Relaxed structures from a DFT study of these cases:
- the reaction O-H* + MoO2Cl2 → O-MoO2Cl* + HCl at a full inhibitor layer of trimethoxy(propyl)silane (bound by Si(nPr)(OMe)3 + H* → SiC5H13O2* + CH4O; 2.8 per nm²), less one molecule per cell, on amorphous SiO2 with 4.1 OH per nm²
- MoO2Cl2 adsorbed on a full inhibitor layer of trimethoxy(propyl)silane (bound by Si(nPr)(OMe)3 + H* → SiC5H13O2* + CH4O; 2.8 per nm²), less one molecule per cell, on amorphous SiO2 with 4.1 OH per nm²
- the reaction O-[C5H13O2Si]* + MoO2Cl2 → O-MoOCl2(O[C5H13O2Si])* at a full inhibitor layer of trimethoxy(propyl)silane (bound by Si(nPr)(OMe)3 + H* → SiC5H13O2* + CH4O; 2.8 per nm²), less one molecule per cell, on amorphous SiO2 with 4.1 OH per nm²
- the reaction O-[C5H13O2Si]* + MoO2Cl2 → O-MoOCl2(O[C5H13O2Si])* at a full inhibitor layer of trimethoxy(propyl)silane (bound by Si(nPr)(OMe)3 + H* → SiC5H13O2* + CH4O; 2.8 per nm²) on amorphous SiO2 with 4.1 OH per nm²
- MoO2Cl2 adsorbed on a full inhibitor layer of trimethoxy(propyl)silane (bound by Si(nPr)(OMe)3 + H* → SiC5H13O2* + CH4O; 2.8 per nm²) on amorphous SiO2 with 4.1 OH per nm²
- the reaction O-H* + MoO2Cl2 → O-MoO2Cl* + HCl at a full inhibitor layer of trimethoxy(propyl)silane (bound by Si(nPr)(OMe)3 + H* → SiC5H13O2* + CH4O; 2.8 per nm²) on amorphous SiO2 with 4.1 OH per nm²

They can include metastable forms and reference structures, such as a clean host or a free molecule. Learned potentials proposed many of the starting structures, and made any amorphous part.

A slab (C15H48O66Si32), relaxed in r2SCAN+rVV10 with the first 34 atoms held:
161
Lattice="12.0481 0 0 -0.1842 12.0409 0 0 0 30" pbc="T T F"
H 6.495 8.504 6
H 1.397 2.37 6.221
H 5.891 4.253 6.189
H 11.44 11.547 6.235
O 0.269 11.591 6.618
O 0.771 2.226 6.933
O 8.161 3.645 7.092
H 10.633 4.226 7.212
Si 6.606 3.958 7.436
Si 6.571 8.685 7.449
Si 0.771 0.764 7.654
O 7.192 10.182 7.744
H 2.94 4.14 7.884
Si 9.444 3.98 8.027
O 5.941 2.668 8.148
O 7.549 7.546 8.092
O 5.076 8.57 8.086
O 2.237 0.405 8.21
O 6.488 5.182 8.481
O 9.145 0.083 8.704
O 11.695 0.874 8.784
O 9.067 5.368 8.81
O 3.884 10.753 8.875
O 9.703 2.679 8.951
Si 7.654 6.183 8.968
Si 7.948 10.878 9.001
Si 3.326 0.06 9.346
Si 10.2 1.178 9.301
Si 4.285 9.267 9.312
O 8.806 9.659 9.647
O 2.968 8.441 9.835
O 6.863 11.426 10.101
O 5.329 9.28 10.562
O 2.308 11.819 10.685
Si 3.01 4.302 9.327
O 3.019 5.896 9.478
O 4.469 1.161 9.659
Si 5.357 2.514 9.66
O 4.37 3.739 9.989
O 1.783 3.61 10.131
O 7.297 6.465 10.515
Si 2.848 7.028 10.584
O 6.528 2.62 10.78
O 10.353 1.111 10.903
Si 9.186 9.469 11.219
O 1.404 6.794 11.295
O 10.662 10.018 11.499
O 11.725 3.306 11.561
O 4.119 7.051 11.606
O 9.028 3.178 11.743
Si 1.293 3.33 11.651
O 9.005 7.954 11.737
Si 7.111 11.484 11.719
Si 10.445 2.383 11.916
Si 4.976 8.41 11.921
O 7.95 0.866 12.044
Si 7.597 2.439 11.983
Si 7.664 7.066 11.962
Si 1.978 0.309 12.112
O 8.164 10.343 12.102
O 1.955 1.939 12.191
O 0.292 11.845 12.314
O 6.404 7.95 12.528
O 1.739 4.575 12.628
Si 1.197 6.111 12.759
Si 11.404 10.636 12.793
O 5.901 11.3 12.788
O 4.005 9.294 12.866
O 7.966 5.899 13.02
O 2.704 11.64 13.248
O 0.25 9.387 13.312
O 10.733 1.845 13.402
O 11.752 6.069 13.397
O 7.054 2.798 13.464
O 1.949 7.193 13.73
Si 3.335 10.316 13.933
O 10.378 11.29 13.878
Si 1.137 8.496 14.328
Si 5.914 11.337 14.435
Si 10.267 0.744 14.487
O 9.347 4.176 14.454
Si 8.607 5.624 14.478
H 0.948 2.778 14.744
H 4.852 7.513 14.665
O 8.722 1.065 14.829
Si 7.348 1.951 14.844
O 9.699 6.79 14.818
Si 11.286 6.516 14.91
O 2.283 9.492 14.861
O 4.472 10.81 14.946
O 6.208 0.803 14.956
H 10.08 4.056 15.069
O 7.002 10.334 15.088
H 2.446 1.905 15.161
H 9.62 9.313 15.315
O 0.075 7.843 15.366
C 1.727 2.657 15.502
H 2.244 3.61 15.62
O 7.472 5.577 15.631
C 4.964 7.583 15.747
O 11.101 0.949 15.842
H 7.091 6.449 15.9
H 7.205 3.851 16.031
O 11.602 5.316 15.962
O 7.187 2.883 16.137
O 6.319 7.899 16.078
H 4.272 8.331 16.134
H 4.724 6.615 16.187
Si 6.915 9.4 16.442
C 9.618 9.543 16.379
H 9.747 10.618 16.509
O 0.921 11.636 16.61
O 1.16 2.299 16.758
Si 0.249 0.956 16.945
H 2.274 6.709 16.871
H 10.439 9.015 16.857
O 8.405 9.112 16.992
H 9.537 2.956 17.179
H 2.333 10.265 17.155
H 2.901 11.944 17.183
C 2.052 11.288 17.4
H 8.956 4.6 17.538
H 4.821 10.129 17.473
H 9.212 0.362 17.637
Si 11.606 5.402 17.617
C 5.876 10.174 17.765
H 6.113 11.245 17.819
C 9.525 3.751 17.926
C 2.026 6.762 17.937
O 10.731 6.764 17.858
H 1.387 7.646 18.045
H 1.807 4.595 18.089
O 10.858 4.121 18.273
C 1.249 5.503 18.34
H 3.826 7.861 18.461
H 1.827 11.343 18.471
H 3.978 6.109 18.629
H 10.896 10.91 18.61
C 9.307 0.096 18.693
C 11.71 0.948 18.699
H 9.023 3.375 18.818
C 3.296 6.953 18.754
H 11.271 1.919 18.938
H 8.486 11.271 18.878
H 9.54 7.99 18.966
C 10.314 7.24 19.129
H 5.904 8.447 19.073
C 6.062 9.528 19.144
C 10.57 11.846 19.077
H 0.574 0.895 19.307
H 8.916 0.935 19.272
H 1.125 5.481 19.43
H 7.099 9.653 19.469
H 9.905 6.429 19.74
H 11.152 7.698 19.666
H 3.063 7.034 19.819
H 4.077 9.965 19.894
C 5.119 10.116 20.186
H 10.617 11.672 20.156
H 5.279 11.192 20.29
H 5.262 9.657 21.166

A slab (C15H48O66Si32), relaxed in r2SCAN+rVV10 with the first 34 atoms held:
161
Lattice="12.0481 0 0 -0.1842 12.0409 0 0 0 30" pbc="T T F"
H 6.495 8.504 6
H 1.397 2.37 6.221
H 5.891 4.253 6.189
H 11.44 11.547 6.235
O 0.269 11.591 6.618
O 0.771 2.226 6.933
O 8.161 3.645 7.092
H 10.633 4.226 7.212
Si 6.606 3.958 7.436
Si 6.571 8.685 7.449
Si 0.771 0.764 7.654
O 7.192 10.182 7.744
H 2.94 4.14 7.884
Si 9.444 3.98 8.027
O 5.941 2.668 8.148
O 7.549 7.546 8.092
O 5.076 8.57 8.086
O 2.237 0.405 8.21
O 6.488 5.182 8.481
O 9.145 0.083 8.704
O 11.695 0.874 8.784
O 9.067 5.368 8.81
O 3.884 10.753 8.875
O 9.703 2.679 8.951
Si 7.654 6.183 8.968
Si 7.948 10.878 9.001
Si 3.326 0.06 9.346
Si 10.2 1.178 9.301
Si 4.285 9.267 9.312
O 8.806 9.659 9.647
O 2.968 8.441 9.835
O 6.863 11.426 10.101
O 5.329 9.28 10.562
O 2.308 11.819 10.685
Si 3.011 4.302 9.327
O 3.022 5.896 9.477
O 4.469 1.161 9.659
Si 5.357 2.513 9.66
O 4.37 3.739 9.989
O 1.783 3.611 10.131
O 7.296 6.466 10.514
Si 2.848 7.028 10.584
O 6.528 2.619 10.78
O 10.353 1.111 10.903
Si 9.185 9.469 11.22
O 1.404 6.793 11.293
O 10.661 10.02 11.499
O 11.725 3.305 11.56
O 4.119 7.051 11.607
O 9.028 3.177 11.742
Si 1.293 3.331 11.65
O 9.005 7.953 11.737
Si 7.11 11.484 11.719
Si 10.445 2.383 11.916
Si 4.977 8.41 11.922
O 7.951 0.865 12.046
Si 7.598 2.439 11.983
Si 7.663 7.066 11.962
Si 1.977 0.31 12.112
O 8.162 10.342 12.102
O 1.957 1.94 12.19
O 0.291 11.849 12.312
O 6.405 7.95 12.529
O 1.738 4.576 12.629
Si 1.195 6.111 12.757
Si 11.404 10.639 12.791
O 5.899 11.302 12.787
O 4.007 9.293 12.869
O 7.964 5.897 13.018
O 2.703 11.639 13.247
O 0.253 9.392 13.309
O 10.734 1.846 13.403
O 11.75 6.071 13.392
O 7.055 2.797 13.465
O 1.947 7.193 13.729
Si 3.335 10.316 13.933
O 10.378 11.292 13.877
Si 1.136 8.497 14.325
Si 5.913 11.337 14.434
Si 10.27 0.746 14.489
O 9.346 4.177 14.453
Si 8.605 5.624 14.476
H 0.964 2.73 14.744
H 4.832 7.475 14.697
O 8.726 1.07 14.835
Si 7.349 1.953 14.847
O 9.696 6.793 14.812
Si 11.282 6.519 14.904
O 2.284 9.491 14.861
O 4.471 10.814 14.947
O 6.213 0.802 14.957
H 10.081 4.059 15.066
O 7.002 10.331 15.083
H 2.482 1.9 15.177
H 9.637 9.318 15.31
O 0.07 7.847 15.361
C 1.742 2.636 15.507
H 2.233 3.603 15.62
O 7.471 5.578 15.63
O 11.109 0.948 15.84
C 4.956 7.578 15.775
H 7.091 6.45 15.899
H 7.201 3.855 16.03
O 11.601 5.319 15.957
O 7.183 2.888 16.137
O 6.315 7.898 16.081
H 4.272 8.342 16.145
H 4.717 6.625 16.248
Si 6.919 9.398 16.436
C 9.622 9.549 16.372
H 9.732 10.627 16.502
O 0.91 11.608 16.619
O 1.178 2.272 16.763
Si 0.253 0.94 16.949
H 2.25 6.78 16.88
H 10.448 9.037 16.859
O 8.412 9.098 16.975
H 2.447 10.334 17.049
H 9.576 2.937 17.155
H 8.964 4.566 17.532
H 4.844 10.179 17.478
C 1.965 11.206 17.488
Si 11.598 5.41 17.612
H 2.712 11.998 17.605
H 9.218 0.356 17.671
O 10.695 6.754 17.846
C 5.901 10.187 17.767
H 6.173 11.249 17.826
C 9.549 3.723 17.912
C 1.972 6.841 17.938
H 1.296 7.699 18.014
H 1.824 4.666 18.099
O 10.874 4.114 18.266
C 1.235 5.557 18.342
H 3.708 8.025 18.485
H 1.577 10.934 18.476
H 10.912 10.892 18.602
C 9.325 0.072 18.721
C 11.725 0.93 18.705
H 3.933 6.284 18.691
H 9.052 3.327 18.798
C 3.211 7.1 18.782
H 8.508 11.242 18.897
H 11.287 1.899 18.956
H 9.506 7.981 18.954
C 10.289 7.24 19.116
H 5.85 8.459 19.071
C 6.073 9.528 19.141
C 10.592 11.822 19.084
H 0.597 0.872 19.3
H 8.937 0.9 19.318
H 1.104 5.536 19.432
H 7.121 9.591 19.448
H 11.129 7.712 19.638
H 9.895 6.433 19.742
H 2.949 7.191 19.839
H 4.131 10.092 19.922
C 5.186 10.168 20.201
H 10.653 11.636 20.161
H 5.419 11.23 20.31
H 5.31 9.692 21.175

A slab (C15Cl2H48MoO68Si32), relaxed in r2SCAN+rVV10 with the first 34 atoms held:
166
Lattice="12.0481 0 0 -0.1842 12.0409 0 0 0 27.5" pbc="T T F"
H 6.495 8.504 6
H 1.397 2.37 6.221
H 5.891 4.253 6.189
H 11.44 11.547 6.235
O 0.269 11.591 6.618
O 0.771 2.226 6.933
O 8.161 3.645 7.092
H 10.633 4.226 7.212
Si 6.606 3.958 7.436
Si 6.571 8.685 7.449
Si 0.771 0.764 7.654
O 7.192 10.182 7.743
H 2.94 4.14 7.884
Si 9.444 3.98 8.027
O 5.941 2.668 8.148
O 7.549 7.546 8.092
O 5.076 8.57 8.086
O 2.237 0.405 8.21
O 6.488 5.182 8.481
O 9.145 0.083 8.704
O 11.695 0.874 8.784
O 9.067 5.368 8.81
O 3.884 10.753 8.875
O 9.703 2.679 8.951
Si 7.654 6.183 8.968
Si 7.948 10.878 9
Si 3.326 0.06 9.347
Si 10.2 1.178 9.301
Si 4.285 9.267 9.312
O 8.806 9.659 9.647
O 2.968 8.441 9.835
O 6.863 11.426 10.101
O 5.329 9.28 10.562
O 2.308 11.819 10.685
Si 3.013 4.304 9.327
O 3.012 5.896 9.482
O 4.467 1.163 9.659
Si 5.354 2.514 9.656
O 4.376 3.745 9.99
O 1.791 3.601 10.128
O 7.296 6.464 10.514
Si 2.84 7.03 10.588
O 6.536 2.612 10.765
O 10.353 1.11 10.904
Si 9.186 9.469 11.222
O 1.392 6.804 11.295
O 11.732 3.305 11.548
O 10.656 10.03 11.512
Si 1.301 3.333 11.649
O 4.113 7.051 11.607
O 9.037 3.185 11.732
O 9.004 7.954 11.736
Si 7.113 11.485 11.714
Si 10.454 2.388 11.909
Si 4.974 8.407 11.926
Si 7.611 2.438 11.957
Si 7.66 7.068 11.961
Si 1.984 0.31 12.117
O 7.96 0.865 12.056
O 8.158 10.341 12.103
O 1.96 1.942 12.192
O 0.297 11.85 12.324
O 6.404 7.951 12.529
O 1.729 4.587 12.617
Si 1.18 6.121 12.76
Si 11.396 10.652 12.806
O 5.891 11.313 12.767
O 4.008 9.285 12.881
O 7.96 5.898 13.016
O 2.716 11.639 13.246
O 10.727 1.878 13.407
O 7.066 2.803 13.439
O 11.736 6.069 13.406
O 0.218 9.4 13.352
O 1.93 7.209 13.723
Si 3.338 10.314 13.941
O 10.368 11.327 13.881
Si 1.124 8.501 14.346
Si 5.923 11.342 14.411
Si 10.303 0.779 14.509
Si 8.552 5.666 14.501
O 9.242 4.196 14.551
Cl 4.561 5.053 14.558
H 0.776 2.947 14.677
Si 7.375 1.948 14.8
O 9.675 6.801 14.828
O 6.225 0.82 14.92
O 8.762 1.127 14.894
Si 11.264 6.513 14.922
O 2.276 9.501 14.867
O 4.492 10.812 14.938
H 2.362 2.207 15.038
O 7.056 10.386 15.048
H 10 4.106 15.142
H 4.378 7.812 15.263
H 9.832 9.382 15.327
C 1.595 2.898 15.401
O 0.073 7.827 15.383
H 2.038 3.891 15.491
O 7.346 5.729 15.604
H 6.991 6.628 15.845
O 11.147 0.967 15.852
O 7.129 2.981 16.036
O 11.551 5.301 15.964
O 6.208 8.072 16.195
Mo 5.627 4.079 16.32
C 4.783 7.947 16.265
Si 6.997 9.503 16.443
C 9.708 9.565 16.392
O 1.113 11.854 16.513
H 9.745 10.641 16.576
O 1.109 2.509 16.68
O 4.443 2.931 16.727
H 4.33 8.83 16.717
O 8.479 9.008 16.845
H 3.287 0.273 16.934
Si 0.343 1.087 16.91
H 4.548 7.078 16.875
H 10.514 9.075 16.934
H 2.64 10.6 17.039
H 9.498 2.866 17.161
H 2.206 6.902 17.157
C 2.316 11.62 17.246
H 8.879 4.509 17.468
H 5.162 10.768 17.46
Si 11.525 5.37 17.626
O 5.737 5.033 17.7
H 9.385 0.293 17.816
O 10.614 6.714 17.845
C 6.168 10.476 17.782
C 9.454 3.68 17.888
H 6.713 11.42 17.904
H 1.768 4.662 18.092
C 1.839 6.848 18.189
O 10.772 4.075 18.25
H 1.118 7.667 18.285
H 2.16 11.73 18.323
H 3.751 2.572 18.364
C 1.138 5.5 18.408
H 11.239 10.939 18.578
C 11.891 1.02 18.685
H 8.938 3.319 18.78
C 9.393 12.022 18.847
H 11.374 1.946 18.949
H 9.399 7.94 18.924
H 3.458 8.041 19.02
H 5.654 8.745 18.98
H 8.836 11.101 19.03
H 3.753 6.296 19.064
C 10.13 7.153 19.107
C 6.093 9.738 19.125
C 10.883 11.833 19.102
H 0.787 1.061 19.241
C 2.986 7.067 19.168
H 9.169 0.758 19.499
H 0.974 5.343 19.482
H 7.106 9.559 19.498
Cl 3.499 2.361 19.625
H 9.646 6.336 19.65
H 10.946 7.55 19.72
H 4.259 10.662 19.814
H 2.621 7.031 20.196
C 5.285 10.508 20.16
H 11.034 11.634 20.167
H 5.716 11.496 20.338
H 5.242 9.979 21.114

A slab (C15ClH47MoO68Si32), relaxed in r2SCAN+rVV10 with the first 34 atoms held:
164
Lattice="12.0481 0 0 -0.1842 12.0409 0 0 0 27.5" pbc="T T F"
H 6.495 8.504 6
H 1.397 2.37 6.221
H 5.891 4.253 6.189
H 11.44 11.547 6.235
O 0.269 11.591 6.618
O 0.771 2.226 6.933
O 8.161 3.645 7.092
H 10.633 4.226 7.212
Si 6.606 3.958 7.436
Si 6.571 8.685 7.449
Si 0.771 0.764 7.654
O 7.192 10.182 7.743
H 2.94 4.14 7.884
Si 9.444 3.98 8.027
O 5.941 2.668 8.148
O 7.549 7.546 8.092
O 5.076 8.57 8.086
O 2.237 0.405 8.21
O 6.488 5.182 8.481
O 9.145 0.083 8.704
O 11.695 0.874 8.784
O 9.067 5.368 8.81
O 3.884 10.753 8.875
O 9.703 2.679 8.951
Si 7.654 6.183 8.968
Si 7.948 10.878 9
Si 3.326 0.06 9.347
Si 10.2 1.178 9.301
Si 4.285 9.267 9.312
O 8.806 9.659 9.647
O 2.968 8.441 9.835
O 6.863 11.426 10.101
O 5.329 9.28 10.562
O 2.308 11.819 10.685
Si 3.012 4.303 9.327
O 3.009 5.896 9.483
O 4.468 1.163 9.658
Si 5.354 2.515 9.656
O 4.376 3.745 9.989
O 1.791 3.599 10.128
O 7.296 6.465 10.514
Si 2.84 7.031 10.589
O 6.538 2.615 10.764
O 10.355 1.111 10.904
Si 9.187 9.469 11.221
O 1.394 6.804 11.298
O 10.659 10.026 11.508
Si 1.303 3.332 11.65
O 11.734 3.306 11.551
O 4.115 7.05 11.605
O 9.038 3.185 11.731
O 9.004 7.953 11.735
Si 7.114 11.486 11.714
Si 10.455 2.388 11.91
Si 4.975 8.407 11.926
Si 7.611 2.441 11.957
Si 7.66 7.067 11.961
Si 1.985 0.31 12.117
O 7.958 0.867 12.053
O 8.161 10.343 12.102
O 1.962 1.941 12.193
O 0.298 11.848 12.324
O 6.405 7.952 12.529
O 1.736 4.587 12.617
Si 1.187 6.119 12.763
Si 11.396 10.65 12.802
O 5.892 11.31 12.767
O 4.008 9.285 12.881
O 7.962 5.897 13.015
O 2.717 11.638 13.246
O 0.221 9.4 13.35
O 10.729 1.875 13.407
O 7.068 2.809 13.438
O 11.745 6.061 13.414
O 1.935 7.21 13.726
Si 3.339 10.314 13.941
O 10.362 11.324 13.872
Si 1.128 8.502 14.346
Si 5.922 11.351 14.411
Si 10.293 0.773 14.502
O 9.249 4.199 14.544
Si 8.552 5.667 14.501
Cl 4.542 5.006 14.602
H 0.804 2.961 14.666
Si 7.369 1.955 14.803
O 9.678 6.805 14.821
O 6.214 0.83 14.913
O 8.754 1.124 14.884
Si 11.265 6.515 14.922
O 2.277 9.504 14.87
O 4.494 10.812 14.938
H 2.382 2.244 15.101
H 9.996 4.104 15.149
O 7.06 10.404 15.057
H 4.416 7.798 15.235
H 9.811 9.355 15.322
C 1.591 2.927 15.424
O 0.074 7.829 15.382
H 2.017 3.925 15.528
O 7.358 5.733 15.609
O 11.133 0.949 15.85
H 7.008 6.63 15.853
O 7.135 2.976 16.045
O 11.546 5.312 15.979
C 4.804 7.942 16.243
O 6.228 8.086 16.195
Mo 5.618 4.054 16.375
C 9.715 9.57 16.383
Si 6.999 9.523 16.45
H 9.786 10.648 16.535
O 1.122 11.887 16.523
O 1.054 2.539 16.684
H 4.331 8.82 16.686
O 4.462 2.913 16.818
H 4.571 7.07 16.85
Si 0.322 1.102 16.906
O 8.483 9.063 16.881
H 10.519 9.072 16.92
H 2.723 10.702 16.969
H 3.227 0.406 17.118
H 9.507 2.914 17.141
H 2.194 6.917 17.142
C 2.305 11.656 17.286
H 8.863 4.534 17.513
H 5.135 10.745 17.479
Si 11.519 5.393 17.637
O 5.758 5.042 17.735
H 9.362 0.271 17.824
C 6.149 10.473 17.794
C 9.455 3.698 17.899
O 10.608 6.737 17.854
H 6.673 11.428 17.925
H 1.766 4.694 18.111
C 1.831 6.879 18.176
O 10.767 4.102 18.274
H 1.108 7.698 18.261
C 1.133 5.533 18.417
H 2.082 11.599 18.357
H 11.238 10.941 18.56
C 11.867 1.026 18.682
H 8.949 3.294 18.778
H 9.39 7.96 18.932
C 9.383 12 18.852
H 11.338 1.944 18.951
H 3.76 6.359 19.037
H 3.44 8.098 18.984
H 5.662 8.721 18.971
H 8.839 11.072 19.037
C 2.982 7.119 19.144
C 10.134 7.185 19.115
C 6.099 9.714 19.125
C 10.877 11.826 19.095
H 0.762 1.073 19.241
H 9.158 0.73 19.51
H 0.968 5.398 19.495
H 7.119 9.533 19.479
H 9.666 6.368 19.674
H 10.951 7.6 19.714
H 4.275 10.618 19.865
H 2.626 7.087 20.176
C 5.307 10.459 20.19
H 11.037 11.618 20.158
H 5.743 11.442 20.384
H 5.28 9.909 21.133

A slab (C15H48O66Si32), relaxed in r2SCAN+rVV10 with the first 34 atoms held:
161
Lattice="12.0481 0 0 -0.1842 12.0409 0 0 0 30" pbc="T T F"
H 6.495 8.504 6
H 1.397 2.37 6.221
H 5.891 4.253 6.189
H 11.44 11.547 6.235
O 0.269 11.591 6.618
O 0.771 2.226 6.933
O 8.161 3.645 7.092
H 10.633 4.226 7.212
Si 6.606 3.958 7.436
Si 6.571 8.685 7.449
Si 0.771 0.764 7.654
O 7.192 10.182 7.744
H 2.94 4.14 7.884
Si 9.444 3.98 8.027
O 5.941 2.668 8.148
O 7.549 7.546 8.092
O 5.076 8.57 8.086
O 2.237 0.405 8.21
O 6.488 5.182 8.481
O 9.145 0.083 8.704
O 11.695 0.874 8.784
O 9.067 5.368 8.81
O 3.884 10.753 8.875
O 9.703 2.679 8.951
Si 7.654 6.183 8.968
Si 7.948 10.878 9.001
Si 3.326 0.06 9.346
Si 10.2 1.178 9.301
Si 4.285 9.267 9.312
O 8.806 9.659 9.647
O 2.968 8.441 9.835
O 6.863 11.426 10.101
O 5.329 9.28 10.562
O 2.308 11.819 10.685
Si 3.017 4.296 9.327
O 3.036 5.889 9.482
O 4.473 1.157 9.659
Si 5.365 2.508 9.666
O 4.374 3.731 9.994
O 1.783 3.604 10.123
O 7.297 6.454 10.515
Si 2.851 7.029 10.577
O 6.529 2.607 10.8
O 10.349 1.101 10.902
Si 9.175 9.456 11.218
O 1.391 6.819 11.255
O 11.711 3.297 11.549
O 10.652 10.008 11.481
Si 1.277 3.335 11.638
O 4.108 7.056 11.615
O 9.008 7.94 11.73
Si 7.106 11.474 11.721
O 9.032 3.157 11.776
Si 10.45 2.359 11.931
Si 4.981 8.407 11.927
O 7.967 0.844 12.044
Si 7.602 2.414 12.002
Si 7.669 7.052 11.962
Si 1.954 0.317 12.098
O 8.146 10.321 12.105
O 1.941 1.949 12.196
O 0.264 11.857 12.271
O 6.409 7.936 12.517
O 1.693 4.604 12.597
Si 1.15 6.141 12.709
Si 11.413 10.622 12.759
O 5.894 11.319 12.796
O 4.022 9.29 12.894
O 7.984 5.883 13.014
O 0.307 9.395 13.238
O 2.656 11.626 13.237
O 11.688 6.154 13.303
O 10.78 1.806 13.406
O 7.075 2.742 13.498
O 1.91 7.187 13.712
Si 3.314 10.319 13.927
O 10.409 11.234 13.887
Si 1.122 8.501 14.304
Si 5.9 11.316 14.445
Si 10.338 0.696 14.494
O 9.379 4.167 14.462
Si 8.595 5.592 14.483
H 4.282 6.952 14.619
H 1.334 3.469 14.705
O 8.796 1.013 14.836
Si 11.264 6.54 14.848
Si 7.427 1.904 14.873
O 9.674 6.763 14.862
O 2.261 9.496 14.869
O 4.42 10.879 14.937
O 6.293 0.752 15.023
H 3.651 2.684 14.978
H 10.046 4.049 15.149
H 3.629 4.429 15.058
O 6.896 10.207 15.072
O 0.011 7.894 15.322
C 3.316 3.528 15.593
O 7.424 5.501 15.593
C 4.602 7.222 15.624
O 5.948 7.694 15.578
H 2.442 0.62 15.723
C 1.786 3.49 15.7
H 6.88 6.32 15.692
O 11.245 0.868 15.817
O 11.666 5.345 15.858
H 7.29 3.819 16.035
H 3.927 7.982 16.015
H 9.401 9.835 15.983
H 1.479 2.558 16.181
O 7.342 2.852 16.16
Si 6.599 9.062 16.22
H 4.551 6.339 16.262
H 2.055 11.157 16.646
C 2.383 0.195 16.729
Si 0.962 4.833 16.664
H 5.087 3.357 16.843
O 8.011 8.49 16.751
C 4.008 3.465 16.949
O 2.029 6.054 16.858
C 9.213 9.23 16.872
H 10.033 8.524 16.986
H 3.325 0.39 17.241
H 4.485 9.812 17.2
H 8.715 0.028 17.325
Si 11.802 0.396 17.276
O 11.52 10.801 17.261
H 1.942 8.04 17.394
O 1.328 0.798 17.476
H 3.647 2.612 17.53
H 3.81 4.367 17.535
C 5.508 9.708 17.576
H 9.179 9.879 17.749
H 5.821 10.728 17.832
C 2.005 7.053 17.86
H 8.214 1.561 18.023
H -0.046 8.985 18.041
O 0.342 4.385 18.108
C 8.488 0.534 18.267
C -0.016 10.032 18.338
H 10.697 2.229 18.449
H 2.93 7.001 18.442
H 1.156 6.93 18.54
H 5.276 7.789 18.55
H 1.017 10.309 18.576
H 7.61 0.047 18.7
C 10.924 1.188 18.706
C 5.513 8.823 18.827
H 1.538 2.886 18.913
C 9.662 0.487 19.231
C 1.15 3.876 19.162
H 6.522 8.787 19.249
H 11.426 10.157 19.241
H 1.991 4.543 19.378
H 11.669 1.241 19.508
H 3.508 9.327 19.475
H 9.708 11.486 19.479
C 4.524 9.307 19.88
H 0.526 3.803 20.053
H 9.367 0.957 20.175
H 4.765 10.323 20.201
H 4.523 8.665 20.763
